Computed properties of ZnV2Ga4 (I4/mmm)

This crystal was derived from MgV2Ga4 (I4/mmm; itself a constructed crystal) by replacing Mg by Zn.

Method
We optimised the atoms and lattice with plane-wave r2SCAN, keeping the symmetry. For comparison we relaxed it with the hybrid HSE06, PBEsol and the machine-learned potential PET-OMAD-S.

Computing times, on virtual CPUs of a shared AMD EPYC server
Method | k-points | One run
r2SCAN | 8×8×8 | 24 s on 1 CPU
PBEsol | 8×8×8 | 25 s on 1 CPU
r2SCAN+rVV10 | 8×8×8 | 27 s on 1 CPU
HSE06 | 7×7×7 | 39 s on 6 CPUs
PET-OMAD-S | n/a | under 1 s on 1 CPU
PBEsol+DMFT (w2dynamics) | 10×10×10 | not given
One run is the wall time to compute the 7-atom cell from scratch, at fixed geometry with those k-points, plus any analysis of its bands, orbitals and charges, which differs between methods. DMFT's k-points and times are for primitive cells, which can have fewer atoms, and one run covers its bands and all the iterations of its loop.

A machine-learned potential finds that this structure, once disturbed, distorts and gains at least 76 meV per atom. HSE06 tends to make a metal's bands too wide and its moments too large, so a GGA is often nearer to measurement. The density of states is a broadened average over interpolated bands, and can be 20% or more from the value at the Fermi level itself.

Properties
Method | Formation energy (eV/atom) | Volume per atom (Å³) | Density of states at E_F (states/eV per atom) | Highest phonon at Γ (cm⁻¹)
r2SCAN | −0.054 | 15.32 | 0.43 | n/a
HSE06 | −0.098 | 15.42 | 0.35 | 311
PBEsol | −0.059 | 15.09 | 0.48 | 311
PET-OMAD-S | −0.070 | 15.13 | n/a | 301

It has no band gap in r2SCAN, and the states at the Fermi level are mainly V d. It has none in HSE06 either. Dynamical mean-field theory (PBEsol+DMFT in w2dynamics; U = 4.9 eV and J = 0.64 eV on V d) describes the paramagnet at 600 K. Such results depend on U and J. The paramagnet is a Fermi liquid. It has a mass enhancement of 1.5 and no large unscreened d moment.

Stability
At 0 K, PBEsol finds it unstable against strain.

Structure
The crystal is tetragonal (I4/mmm). Its primitive cell in POSCAR format:
ZnV2Ga4
1.0
-3.2008 3.2008 2.6173
3.2008 -3.2008 2.6173
3.2008 3.2008 -2.6173
Zn V Ga
1 2 4
Direct
0 0 0
0.75 0.25 0.5
0.25 0.75 0.5
0.2847 0.2847 0.5694
0.7153 0.7153 0.4306
0.2847 0.7153 0
0.7153 0.2847 0